Relaxed point defects in Y2Hf2O7 (Fd-3m)

Each is one defect in a periodic cell, named by the atoms that it adds and removes. Nearby atoms may have rearranged, and its site needn't be the most stable one. Unless it was free, the lattice is the bulk crystal's, which may come from another functional.

Zr in place of one Y atom (Hf16O56Y15Zr, charge -1), loosely relaxed in r2SCAN:
88
Lattice="0 10.4574 0 -10.4574 0 0 0 0 10.4574" pbc="T T T"
Hf -2.547 2.509 0.043
Hf -0.015 5.176 0.088
Hf -5.283 10.417 0.133
Y -5.524 5.386 0.17
Zr -0.403 10.339 0.282
O -6.831 9.292 0.866
O -1.344 3.857 1.048
O -9.584 8.742 0.974
O -9.351 1.179 1.117
O -4.016 3.409 1.105
O -6.298 1.474 1.26
O -1.024 6.505 1.341
O -7.157 6.581 1.257
O -1.695 1.143 1.359
O -9.11 4.331 1.357
O -4.025 6.563 1.391
O -1.595 9.108 1.552
O -4.221 9.781 1.715
O -6.383 4.189 2.031
Y -7.815 0.19 2.597
Hf -5.206 2.664 2.582
Y -10.439 2.691 2.657
Hf -7.899 5.336 2.703
Y -2.59 5.262 2.675
Hf -0.216 7.95 2.691
Y -5.134 7.948 2.859
Hf -2.614 10.372 2.908
O -9.196 6.691 3.521
O -3.924 1.393 3.647
O -9.414 9.272 3.644
O -1.324 1.145 3.933
O -6.567 1.766 3.894
O -1.298 3.94 3.932
O -4.212 4.005 3.853
O -6.535 6.386 3.943
O -6.564 9.311 3.894
O -8.859 4.013 3.975
O -1.295 6.74 3.951
O -9.192 1.408 4.174
O -3.852 6.652 4.33
O -3.711 9.247 4.268
Y -7.964 7.983 5.013
Hf -0.056 10.399 5.039
Y -5.314 0.233 5.199
Hf -7.901 2.649 5.249
Y -2.607 2.646 5.231
Hf -5.172 5.31 5.153
Hf -2.39 7.946 5.234
Y -0.011 5.209 5.273
O -6.696 4.16 5.793
O -8.827 9.829 6.126
O -0.996 9.074 6.349
O -0.948 1.222 6.521
O -6.771 1.485 6.547
O -3.989 4.313 6.526
O -1.571 6.477 6.543
O -9.05 6.595 6.499
O -3.835 1.243 6.619
O -5.924 6.503 6.634
O -9.117 3.525 6.656
O -1.274 3.886 6.798
O -3.494 8.509 6.927
O -6.221 9.256 6.934
Y -7.586 5.337 7.653
Hf -7.739 10.423 7.697
Hf -0.051 2.54 7.817
Hf -2.614 5.178 7.775
Y -2.383 10.376 7.785
Y 0.001 7.641 7.948
Hf -5.113 7.846 7.925
Y -5.051 2.43 8.061
O -8.995 1.357 8.464
O -8.663 8.988 8.795
O -3.032 3.566 8.897
O -3.974 6.293 8.882
O -6.497 0.878 9.14
O -6.532 3.897 9.144
O -1.332 6.087 9.17
O -6.574 6.947 9.161
O -1.157 1.355 9.275
O -1.247 9.068 9.287
O -9.887 3.672 9.351
O -9.185 6.41 9.53
O -4.388 8.936 9.508
O -3.906 1.196 9.653
Y -7.997 2.42 10.173
Y -2.638 7.588 10.389
Hf -7.995 7.899 10.385

Zr in place of one Y atom (Hf16O56Y15Zr, atomic moments summing to 0.6 μB), loosely relaxed in r2SCAN:
88
Lattice="0 10.4574 0 -10.4574 0 0 0 0 10.4574" pbc="T T T"
Hf -2.557 2.514 0.038
Hf -0.007 5.166 0.07
Hf -5.292 10.423 0.116
Y -5.516 5.373 0.158
Zr -0.409 10.348 0.293
O -6.836 9.297 0.862
O -1.341 3.854 1.036
O -9.579 8.724 0.964
O -9.363 1.168 1.125
O -4.015 3.414 1.107
O -6.308 1.472 1.261
O -1.009 6.493 1.329
O -7.145 6.585 1.256
O -1.717 1.147 1.359
O -9.111 4.318 1.353
O -4.02 6.567 1.396
O -1.579 9.112 1.618
O -4.24 9.8 1.718
O -6.388 4.183 2
Y -7.81 0.192 2.59
Y -10.43 2.703 2.65
Hf -5.22 2.672 2.574
Hf -0.167 7.895 2.629
Hf -7.888 5.324 2.688
Y -2.598 5.261 2.67
Y -5.138 7.937 2.856
Hf -2.667 10.423 2.876
O -9.183 6.69 3.49
O -3.931 1.408 3.638
O -9.49 9.273 3.659
O -4.222 4.014 3.847
O -1.327 1.098 3.944
O -6.569 1.768 3.894
O -1.299 3.947 3.928
O -6.537 6.373 3.938
O -1.303 6.812 3.938
O -6.567 9.302 3.894
O -8.85 4.019 3.976
O -9.187 1.42 4.187
O -3.648 9.254 4.262
O -3.863 6.652 4.356
Y -7.965 7.97 5.015
Hf -0.004 10.454 5.086
Y -5.323 0.234 5.207
Y -2.616 2.656 5.236
Hf -5.185 5.303 5.163
Hf -7.887 2.66 5.255
Y -0.004 5.19 5.288
Hf -2.435 7.897 5.293
O -6.694 4.158 5.823
O -8.802 9.846 6.124
O -1.003 9.067 6.28
O -0.928 1.218 6.541
O -6.762 1.487 6.547
O -3.991 4.306 6.525
O -1.582 6.46 6.542
O -9.059 6.597 6.493
O -3.828 1.237 6.607
O -9.126 3.537 6.646
O -5.944 6.517 6.626
O -1.28 3.877 6.804
O -6.202 9.269 6.942
O -3.489 8.492 6.956
Y -7.598 5.334 7.673
Hf -7.726 10.43 7.714
Hf -0.038 2.546 7.826
Hf -2.621 5.165 7.784
Y -2.391 10.393 7.8
Hf -5.131 7.837 7.935
Y -5.054 2.438 8.046
Y -10.451 7.643 7.952
O -8.986 1.362 8.465
O -8.659 8.982 8.785
O -3.056 3.56 8.895
O -3.976 6.286 8.89
O -6.494 0.889 9.141
O -6.529 3.893 9.143
O -1.33 6.082 9.164
O -6.574 6.938 9.16
O -1.149 1.362 9.286
O -9.854 3.679 9.343
O -1.248 9.072 9.298
O -9.181 6.409 9.516
O -4.4 8.923 9.524
O -3.895 1.18 9.634
Y -7.99 2.431 10.184
Y -2.647 7.582 10.379
Hf -7.979 7.894 10.376

Zr in place of one Y atom (Hf16O56Y15Zr, charge +1), relaxed in r2SCAN:
88
Lattice="0 10.4574 0 -10.4574 0 0 0 0 10.4574" pbc="T T T"
Hf -7.792 7.98 0.048
Hf -2.494 2.608 0.147
Y -7.77 2.875 0.063
Y -2.605 8.102 0.241
O -5.813 1.724 0.845
O -1.186 4.024 0.825
O -6.716 9.549 0.857
O -0.755 6.77 0.99
O -9.197 1.365 1.15
O -9.351 9.05 1.144
O -9.064 4.385 1.261
O -3.923 6.626 1.35
O -3.825 3.67 1.357
O -4.027 9.59 1.391
O -6.428 4.261 1.657
O -7.302 6.977 1.678
O -1.904 1.555 1.766
O -1.513 9.16 2.002
Hf -5.284 2.715 2.528
Y 0 2.81 2.486
Hf -0.048 7.9 2.51
Y -8.058 0.007 2.636
Y -2.81 5.22 2.742
Hf -7.867 5.324 2.686
Y -5.277 7.868 2.721
Hf -2.786 0.053 2.803
O -6.991 1.994 3.357
O -4.26 1.283 3.623
O -9.291 6.563 3.565
O -1.406 6.916 3.74
O -4.348 3.923 3.944
O -1.401 3.871 3.912
O -8.958 3.997 3.867
O -9.545 9.157 3.868
O -6.626 9.218 3.917
O -3.721 9.077 3.996
O -6.647 6.168 4.108
O -9.467 1.327 4.213
O -4.051 6.514 4.288
O -1.73 0.635 4.441
Hf -8.008 2.57 5.037
Y -0.062 5.277 5.067
Y -7.999 7.86 5.119
Y -2.834 2.614 5.196
Hf -2.63 7.752 5.179
Hf -5.28 5.189 5.332
Hf -0.059 10.352 5.296
Y -5.179 10.247 5.357
O -6.711 3.884 5.887
O -7.082 1.09 6.103
O -1.972 6.131 6.189
O -1.198 8.827 6.201
O -9.23 3.421 6.489
O -9.161 6.443 6.488
O -9.062 9.382 6.471
O -3.865 1.177 6.601
O -4.027 4.133 6.6
O -3.827 8.679 6.606
O -6 6.292 6.875
O -6.455 8.986 6.933
O -0.558 0.891 6.967
O -1.484 3.503 7.06
Y -7.854 4.977 7.631
Hf -7.705 10.427 7.646
Hf -2.561 5.101 7.798
Y -2.544 10.268 7.844
Hf -10.4 2.558 7.909
Y -10.233 7.826 7.904
Hf -5.109 7.769 7.968
Y -4.92 2.527 8.062
O -6.182 0.706 8.756
O -8.877 1.297 8.812
O -0.986 5.945 8.759
O -3.741 6.467 8.776
O -9.362 3.913 9.111
O -6.422 3.94 9.078
O -8.727 9.23 9.077
O -3.457 3.869 9.232
O -4.074 9.125 9.209
O -1.063 9.246 9.319
O -3.623 1.242 9.536
O -8.941 6.597 9.501
O -0.911 1.69 9.574
O -6.197 7.218 9.579
Zr -10.029 0.098 10.134
Hf -10.341 5.308 10.33
Hf -5.162 0.039 10.393
Y -4.979 5.227 10.369

Zr in place of one Y atom (Hf16O56Y15Zr, atomic moments summing to 0.6 μB), relaxed in HSE06:
88
Lattice="0 10.4574 0 -10.4574 0 0 0 0 10.4574" pbc="T T T"
Hf -2.561 2.508 0.036
Hf -0.016 5.162 0.074
Hf -5.3 10.423 0.122
Y -5.525 5.384 0.164
Zr -0.421 10.344 0.306
O -6.847 9.301 0.852
O -1.34 3.845 1.034
O -9.588 8.722 0.958
O -9.367 1.167 1.125
O -4.011 3.394 1.117
O -7.149 6.582 1.246
O -6.309 1.467 1.262
O -1.019 6.49 1.332
O -1.727 1.14 1.36
O -9.126 4.334 1.366
O -4.021 6.569 1.4
O -1.579 9.117 1.627
O -4.246 9.803 1.729
O -6.393 4.185 1.993
Y -7.81 0.193 2.586
Hf -5.224 2.677 2.575
Hf -0.171 7.893 2.626
Y -10.43 2.708 2.653
Hf -7.888 5.331 2.684
Y -2.599 5.266 2.676
Y -5.127 7.941 2.869
Hf -2.674 10.43 2.882
O -9.179 6.701 3.481
O -3.936 1.414 3.641
O -9.496 9.276 3.655
O -4.23 4.024 3.841
O -6.573 1.764 3.889
O -1.298 3.95 3.936
O -6.535 6.373 3.937
O -1.302 6.807 3.939
O -6.568 9.303 3.891
O -1.334 1.107 3.953
O -8.844 4.027 3.98
O -9.193 1.426 4.181
O -3.641 9.258 4.268
O -3.863 6.661 4.358
Y -7.98 7.974 4.998
Hf -0.001 10.455 5.083
Y -5.324 0.24 5.203
Hf -7.887 2.664 5.249
Y -2.612 2.654 5.237
Hf -5.185 5.308 5.164
Y -0.004 5.185 5.297
Hf -2.429 7.894 5.297
O -6.686 4.153 5.829
O -8.796 9.844 6.113
O -0.997 9.062 6.276
O -6.759 1.477 6.534
O -3.979 4.323 6.515
O -1.575 6.45 6.541
O -9.058 6.594 6.491
O -3.826 1.243 6.611
O -0.919 1.204 6.55
O -9.131 3.518 6.637
O -5.941 6.515 6.631
O -1.281 3.866 6.81
O -3.479 8.485 6.959
O -6.182 9.278 6.952
Y -7.584 5.34 7.658
Hf -7.713 10.428 7.702
Hf -0.03 2.539 7.829
Hf -2.618 5.161 7.786
Y -2.379 10.388 7.792
Hf -5.122 7.836 7.943
Y -10.447 7.636 7.954
Y -5.054 2.43 8.059
O -8.968 1.369 8.457
O -8.643 8.972 8.766
O -3.068 3.564 8.902
O -3.971 6.295 8.885
O -6.487 0.89 9.135
O -6.534 3.899 9.143
O -1.335 6.086 9.166
O -6.574 6.933 9.16
O -1.15 1.365 9.29
O -9.851 3.682 9.34
O -1.248 9.07 9.3
O -9.195 6.417 9.527
O -4.403 8.921 9.533
O -3.9 1.178 9.633
Y -7.99 2.424 10.169
Y -2.65 7.573 10.376
Hf -7.986 7.894 10.366

Zr in place of one Y atom (Hf16O56Y15Zr, charge -1), loosely relaxed in HSE06:
88
Lattice="0 10.4574 0 -10.4574 0 0 0 0 10.4574" pbc="T T T"
Hf -2.554 2.504 0.044
Hf -0.026 5.172 0.091
Hf -5.293 10.419 0.136
Y -5.536 5.394 0.175
Zr -0.415 10.336 0.292
O -6.838 9.29 0.863
O -9.593 8.744 0.97
O -9.356 1.174 1.118
O -4.011 3.4 1.118
O -1.348 3.849 1.054
O -7.161 6.581 1.25
O -6.305 1.468 1.264
O -1.036 6.502 1.349
O -1.7 1.135 1.361
O -9.122 4.338 1.366
O -4.026 6.568 1.396
O -1.595 9.111 1.558
O -4.225 9.779 1.724
O -6.388 4.191 2.023
Y -7.819 0.189 2.595
Hf -5.213 2.668 2.583
Y -10.443 2.69 2.663
Hf -7.899 5.34 2.699
Y -2.589 5.268 2.687
Hf -0.219 7.948 2.689
Y -5.124 7.954 2.872
Hf -2.623 10.376 2.911
O -9.196 6.7 3.515
O -3.927 1.4 3.65
O -9.413 9.271 3.641
O -4.214 4.014 3.848
O -1.329 1.147 3.939
O -6.57 1.759 3.89
O -1.298 3.942 3.938
O -6.534 6.389 3.941
O -6.563 9.311 3.89
O -8.859 4.02 3.979
O -1.295 6.737 3.954
O -9.194 1.411 4.168
O -3.851 6.663 4.333
O -3.71 9.251 4.27
Y -7.973 7.988 4.997
Hf -0.052 10.397 5.038
Y -5.313 0.237 5.192
Y -2.601 2.643 5.231
Hf -7.898 2.654 5.242
Hf -5.171 5.314 5.154
Hf -2.388 7.944 5.24
Y -0.013 5.208 5.275
O -6.689 4.156 5.799
O -8.824 9.82 6.115
O -0.993 9.068 6.35
O -0.94 1.211 6.527
O -6.766 1.476 6.531
O -3.98 4.324 6.521
O -1.562 6.47 6.544
O -9.047 6.594 6.496
O -3.83 1.242 6.617
O -9.115 3.514 6.65
O -5.924 6.505 6.636
O -1.273 3.879 6.799
O -3.487 8.511 6.928
O -6.207 9.258 6.936
Y -7.572 5.342 7.644
Hf -7.73 10.423 7.686
Hf -0.041 2.537 7.818
Hf -2.607 5.174 7.779
Y -2.37 10.371 7.778
Y 0.001 7.637 7.947
Hf -5.104 7.844 7.934
Y -5.047 2.418 8.064
O -8.978 1.367 8.457
O -8.659 8.983 8.78
O -3.039 3.566 8.903
O -3.965 6.301 8.885
O -6.494 0.881 9.134
O -6.532 3.897 9.14
O -1.338 6.096 9.175
O -6.574 6.945 9.162
O -1.158 1.356 9.278
O -9.883 3.678 9.347
O -1.245 9.065 9.292
O -9.201 6.414 9.534
O -4.385 8.938 9.517
O -3.912 1.194 9.647
Y -8.001 2.416 10.162
Y -2.637 7.586 10.393
Hf -8.003 7.898 10.374

Zr in place of one Y atom (Hf16O56Y15Zr, charge +1), loosely relaxed in HSE06:
88
Lattice="0 10.4574 0 -10.4574 0 0 0 0 10.4574" pbc="T T T"
Y -7.77 2.885 0.061
Hf -7.787 7.986 0.052
Hf -2.485 2.612 0.155
Y -2.607 8.111 0.258
O -5.823 1.727 0.848
O -1.179 4.025 0.828
O -6.713 9.552 0.857
O -0.754 6.773 0.984
O -9.196 1.366 1.143
O -9.346 9.053 1.142
O -9.057 4.379 1.249
O -3.822 3.677 1.36
O -3.922 6.623 1.357
O -4.03 9.586 1.397
O -6.425 4.263 1.661
O -7.29 6.976 1.676
O -1.916 1.559 1.771
O -1.528 9.155 2.007
Hf -5.288 2.718 2.525
Y -0.004 2.815 2.479
Hf -0.056 7.903 2.504
Y -8.061 0.008 2.637
Hf -7.87 5.329 2.678
Y -5.275 7.866 2.728
Hf -2.795 0.052 2.809
Y -2.822 5.219 2.756
O -6.989 1.994 3.365
O -4.266 1.284 3.624
O -9.296 6.566 3.556
O -1.415 6.926 3.735
O -1.408 3.876 3.905
O -8.966 4.003 3.857
O -9.544 9.16 3.858
O -6.631 9.21 3.921
O -4.347 3.92 3.951
O -3.735 9.075 4.008
O -6.654 6.161 4.109
O -9.469 1.325 4.214
O -4.055 6.512 4.3
O -1.731 0.635 4.435
Hf -8.015 2.57 5.032
Y -0.064 5.284 5.053
Y -8.012 7.859 5.11
Y -2.838 2.609 5.196
Hf -2.632 7.749 5.186
Hf -5.287 5.183 5.338
Hf -0.06 10.348 5.299
Y -5.179 10.246 5.364
O -6.717 3.882 5.885
O -7.088 1.088 6.1
O -1.966 6.129 6.185
O -1.194 8.825 6.198
O -9.228 3.425 6.487
O -9.162 6.443 6.479
O -9.058 9.374 6.465
O -3.861 1.177 6.612
O -4.028 4.119 6.604
O -3.82 8.689 6.615
O -5.999 6.293 6.876
O -6.442 8.992 6.937
O -0.565 0.891 6.966
O -1.479 3.5 7.061
Y -7.851 4.969 7.62
Hf -7.696 10.423 7.64
Hf -2.559 5.09 7.791
Hf -10.395 2.554 7.909
Y -10.227 7.823 7.905
Y -2.543 10.265 7.851
Hf -5.103 7.769 7.975
Y -4.907 2.524 8.073
O -6.171 0.707 8.75
O -8.88 1.286 8.803
O -0.986 5.94 8.751
O -3.75 6.447 8.765
O -9.35 3.913 9.103
O -6.415 3.932 9.08
O -8.728 9.235 9.075
O -3.458 3.863 9.234
O -4.063 9.125 9.219
O -1.059 9.255 9.318
O -3.624 1.248 9.545
O -8.949 6.611 9.504
O -0.898 1.697 9.58
O -6.196 7.222 9.577
Zr -10.02 0.099 10.126
Hf -10.337 5.31 10.322
Hf -5.16 0.045 10.394
Y -4.974 5.225 10.365

N in place of one O atom (Hf16NO55Y16, charge +1), loosely relaxed in r2SCAN:
88
Lattice="0 10.4574 0 -10.4574 0 0 0 0 10.4574" pbc="T T T"
Hf -0.076 5.351 0.001
Hf -7.859 7.944 0.085
O -1.378 3.955 0.931
O -6.517 9.307 0.975
O -1.552 1.039 1.25
O -9.044 4.576 1.185
O -3.94 6.331 1.239
O -3.623 9.235 1.244
O -9.037 1.39 1.275
O -6.965 6.544 1.305
O -3.905 2.59 1.439
O -0.97 6.739 1.356
O -9.325 8.772 1.398
N -4.611 1.265 1.536
O -6.444 3.807 1.601
Y -5.229 7.875 2.553
Hf -2.916 0.229 2.712
Y -0.104 2.5 2.671
Hf -7.668 5.111 2.736
Y -2.457 5.365 2.705
Y -8.006 10.302 2.732
Hf -10.45 7.791 2.894
Hf -5.279 2.718 2.998
O -1.407 9.145 3.53
O -9.079 6.441 3.581
O -6.691 1.403 3.699
O -8.935 3.792 3.742
O -3.968 4.107 3.805
O -1.452 1.158 3.927
O -1.239 3.907 3.93
O -6.419 6.344 3.876
O -3.868 6.706 3.943
O -6.577 9.111 3.93
O -3.901 9.313 3.879
O -4.004 1.457 4.033
O -9.344 9.032 4.111
O -1.228 6.67 4.247
O -9.273 1.22 4.263
O -6.445 3.884 4.453
Hf -7.879 2.519 5.011
Hf -2.72 8.05 4.995
Y -10.278 5.098 5.121
Hf -4.977 5.387 5.109
Hf -0.203 10.341 5.1
Y -7.73 7.743 5.189
Y -5.292 0.024 5.286
Y -2.602 2.637 5.314
O -1.309 8.948 6.285
O -3.487 6.519 6.418
O -3.967 8.98 6.422
O -0.899 1.322 6.496
O -6.863 1.479 6.514
O -8.959 3.574 6.462
O -6.26 6.305 6.536
O -4.217 4.038 6.58
O -9.246 6.622 6.569
O -3.886 1.27 6.675
O -9.268 9.846 6.652
O -1.311 4.094 6.886
O -6.567 9.078 6.936
Hf -5.091 7.701 7.633
Hf -10.39 2.685 7.705
Hf -7.738 0.088 7.824
Hf -2.859 5.137 7.831
Y -2.635 10.338 7.793
Y -10.254 8.148 7.892
Y -7.969 5.468 7.997
Y -5.095 2.455 8.06
O -9.003 1.499 8.707
O -4.09 6.401 8.915
O -6.612 3.984 9.032
O -1.423 6.105 9.015
O -9.648 4.075 9.093
O -6.603 7.078 9.125
O -4.224 9.01 9.052
O -6.378 0.845 9.248
O -1.088 1.807 9.153
O -3.534 3.817 9.243
O -8.675 9.308 9.211
O -1.237 9.181 9.269
O -3.7 1.15 9.426
O -9.231 6.707 9.582
Y -10.304 0.191 10.293
Y -2.713 7.662 10.302
Hf -2.459 2.473 10.422
Y -8.043 2.897 10.39
Y -5.437 5.387 10.407
Hf -4.98 10.33 10.438

N in place of one O atom (Hf16NO55Y16, charge +3), loosely relaxed in r2SCAN:
88
Lattice="0 10.4574 0 -10.4574 0 0 0 0 10.4574" pbc="T T T"
Hf -0.083 5.345 0.017
Hf -7.872 7.937 0.09
O -1.425 3.953 0.932
O -6.503 9.287 0.96
O -4.187 2.477 1.205
O -9.069 4.549 1.216
O -3.945 6.424 1.24
O -3.639 9.461 1.243
O -1.617 1.107 1.286
O -9.045 1.389 1.281
N -5.025 1.543 1.312
O -6.993 6.541 1.314
O -0.963 6.743 1.368
O -9.324 8.787 1.402
O -6.426 3.845 1.648
Y -5.238 7.871 2.591
Y -0.064 2.54 2.679
Hf -7.694 5.138 2.746
Y -2.447 5.399 2.715
Hf -2.68 0.067 2.789
Y -8.007 10.316 2.751
Hf -10.409 7.776 2.896
Hf -5.375 2.816 3.09
O -3.995 1.375 3.64
O -9.074 6.444 3.6
O -1.352 9.149 3.556
O -6.672 1.419 3.764
O -8.923 3.802 3.782
O -3.953 4.07 3.824
O -1.231 3.927 3.923
O -6.415 6.348 3.885
O -6.566 9.12 3.933
O -3.849 9.249 3.918
O -1.393 1.167 3.98
O -3.863 6.672 3.962
O -9.314 9.032 4.112
O -1.217 6.678 4.242
O -9.245 1.22 4.282
O -6.446 3.899 4.51
Hf -7.891 2.516 5.062
Y -10.274 5.108 5.143
Hf -4.975 5.393 5.14
Hf -2.711 8.001 5.06
Hf -0.154 10.333 5.144
Y -7.725 7.747 5.212
Y -2.576 2.654 5.283
Y -5.273 10.451 5.261
O -1.287 8.942 6.294
O -3.497 6.514 6.432
O -0.887 1.304 6.521
O -6.849 1.484 6.545
O -8.958 3.58 6.492
O -6.256 6.302 6.542
O -3.948 8.977 6.454
O -3.874 1.28 6.571
O -4.207 4.036 6.59
O -9.239 6.624 6.575
O -9.243 9.838 6.66
O -1.325 4.063 6.876
O -6.54 9.088 6.935
Hf -5.089 7.676 7.621
Hf -10.378 2.684 7.698
Hf -7.734 0.085 7.82
Hf -2.86 5.117 7.845
Y -2.591 10.355 7.768
Y -10.248 8.13 7.905
Y -5.1 2.461 8.036
Y -7.977 5.465 7.998
O -9.006 1.489 8.714
O -4.085 6.386 8.919
O -1.432 6.098 9.031
O -4.206 8.958 9.047
O -1.082 1.756 9.135
O -6.612 3.995 9.059
O -9.673 4.055 9.117
O -6.597 7.09 9.133
O -8.671 9.302 9.211
O -6.385 0.867 9.269
O -3.529 3.787 9.251
O -1.23 9.183 9.269
O -3.707 1.123 9.432
O -9.229 6.688 9.595
Y -10.26 0.16 10.292
Y -2.679 7.648 10.274
Hf -5.011 10.227 10.326
Hf -2.395 2.455 10.358
Y -8.063 2.893 10.371
Y -5.458 5.439 10.404

N in place of one O atom (Hf16NO55Y16, atomic moments summing to 0.8 μB), loosely relaxed in r2SCAN:
88
Lattice="0 10.4574 0 -10.4574 0 0 0 0 10.4574" pbc="T T T"
Hf -2.61 2.625 0.004
Y -2.607 7.838 0.005
Hf -7.83 7.866 0.013
Y -0.011 10.45 0.004
O -1.284 3.917 0.911
O -6.514 9.207 0.91
O -9.21 1.307 1.304
N -6.226 1.305 1.307
O -1.735 1.308 1.305
O -3.895 3.536 1.332
O -9.129 4.324 1.273
O -6.911 6.532 1.301
O -3.928 6.536 1.303
O -0.935 6.537 1.304
O -9.125 8.744 1.337
O -3.891 9.534 1.276
O -6.52 3.856 1.699
O -1.281 9.156 1.696
Y -7.842 0.062 2.636
Y -0.013 2.624 2.602
Hf -7.831 5.203 2.594
Y -2.608 5.234 2.605
Hf -10.448 7.83 2.613
Y -5.224 7.846 2.624
Hf -2.607 10.447 2.605
Hf -5.179 2.605 2.663
O -9.145 6.505 3.506
O -3.889 1.297 3.552
O -1.282 0.906 3.904
O -8.756 3.895 3.892
O -4.303 3.918 3.945
O -1.312 3.923 3.922
O -6.531 6.125 3.909
O -1.305 6.924 3.921
O -3.53 9.137 3.905
O -6.551 9.153 3.919
O -6.494 1.72 3.98
O -9.576 9.107 3.961
O -9.125 1.278 4.322
O -3.925 6.532 4.313
Hf -7.841 2.618 5.23
Y -2.601 2.606 5.239
Hf -5.234 5.234 5.237
Y -0.004 5.227 5.224
Y -7.864 7.845 5.214
Hf -2.615 7.84 5.222
Y -5.236 10.447 5.237
Hf -0.001 10.451 5.231
O -1.317 9.153 6.143
O -6.542 3.927 6.152
O -6.945 1.309 6.536
O -3.929 1.307 6.532
O -0.928 1.307 6.533
O -9.163 3.535 6.518
O -3.928 4.318 6.544
O -9.155 6.535 6.533
O -6.14 6.539 6.529
O -1.703 6.536 6.533
O -3.927 8.753 6.522
O -9.162 9.535 6.549
O -1.318 3.919 6.923
O -6.541 9.147 6.914
Y -2.603 0.008 7.827
Y -5.237 2.624 7.826
Hf -0.003 2.621 7.835
Hf -2.615 5.232 7.844
Hf -5.235 7.839 7.827
Y -0.007 7.846 7.84
Hf -7.842 10.454 7.837
Y -7.868 5.223 7.856
O -9.127 1.334 8.744
O -3.927 6.538 8.751
O -6.498 0.893 9.093
O -6.551 3.916 9.148
O -9.578 3.967 9.104
O -1.307 6.15 9.146
O -1.313 9.149 9.144
O -4.304 9.153 9.121
O -1.284 1.708 9.162
O -3.53 3.936 9.161
O -6.533 6.947 9.152
O -8.757 9.177 9.176
O -3.891 1.317 9.512
O -9.145 6.565 9.559
Hf -5.179 0.008 10.405
Y -7.838 2.548 10.434
Y -5.223 5.227 10.438
Hf -10.45 5.242 10.454

N in place of one O atom (Hf16NO55Y16, charge +2, atomic moments summing to 0.7 μB), loosely relaxed in r2SCAN:
88
Lattice="0 10.4574 0 -10.4574 0 0 0 0 10.4574" pbc="T T T"
Hf -10.434 5.209 0.044
Hf -7.885 7.864 0.047
Hf -5.251 10.394 0.03
Hf -2.565 2.539 0.054
Y -2.716 8.101 0.321
O -1.25 3.884 0.925
O -6.644 9.215 1.011
O -9.13 1.307 1.225
O -0.975 6.58 1.209
O -9.351 8.771 1.236
O -3.848 3.622 1.304
O -9.093 4.308 1.329
O -1.721 1.274 1.37
O -4.007 6.595 1.36
N -5.954 1.425 1.51
O -7.175 6.657 1.504
O -4.004 9.664 1.466
O -6.462 4.064 1.568
O -1.534 9.063 2.062
Y -2.504 5.219 2.477
Y -0.019 2.606 2.582
Hf -0.081 7.778 2.626
Y -8.115 10.211 2.595
O -6.618 1.459 2.699
Y -5.459 7.823 2.655
Hf -2.69 0.128 2.768
Hf -5.131 2.993 2.765
Hf -7.811 5.141 2.771
O -9.252 6.449 3.541
O -4.036 1.496 3.686
O -1.294 3.918 3.848
O -9.022 3.867 3.932
O -3.956 4.234 3.886
O -1.407 6.849 3.933
O -9.599 9.064 3.936
O -1.29 1.014 4.014
O -6.635 6.337 4.011
O -6.592 9.237 4.011
O -3.474 9.356 4.177
O -8.998 1.219 4.251
O -6.439 3.735 4.344
O -4.15 6.805 4.505
Hf -7.93 2.63 5.15
Y -0.051 5.263 5.115
Y -2.647 2.697 5.175
Hf -5.241 5.306 5.152
Hf -10.43 10.437 5.248
Y -7.913 7.896 5.297
Hf -2.621 7.873 5.271
Y -5.099 10.294 5.424
O -1.2 9.094 6.197
O -6.731 1.443 6.378
O -8.959 9.726 6.424
O -4.156 4.172 6.54
O -3.77 1.257 6.61
O -8.87 3.557 6.604
O -1.824 6.49 6.558
O -9.244 6.564 6.577
O -0.708 1.225 6.655
O -6.221 6.277 6.68
O -1.299 3.849 6.788
O -3.827 8.739 6.751
O -6.455 9.107 6.97
Y -2.386 0.031 7.796
Hf -7.738 0.06 7.797
Hf -10.385 2.689 7.83
Hf -2.684 5.081 7.786
Y -0.265 7.564 7.912
Hf -5.216 7.723 7.915
Y -5.062 2.462 8.021
Y -7.914 5.392 8.041
O -9.055 1.369 8.686
O -3.938 6.377 8.704
O -6.496 3.924 9.048
O -1.226 5.766 9.006
O -3.521 3.781 9.14
O -6.445 0.976 9.175
O -1.19 1.788 9.179
O -9.446 3.952 9.18
O -8.57 9.281 9.166
O -6.561 6.886 9.269
O -1.311 9.102 9.254
O -4.508 8.908 9.41
O -3.812 1.149 9.603
O -9.236 6.623 9.553
Y -10.243 0.056 10.24
Y -7.876 2.762 10.429
Y -5.121 5.175 10.386
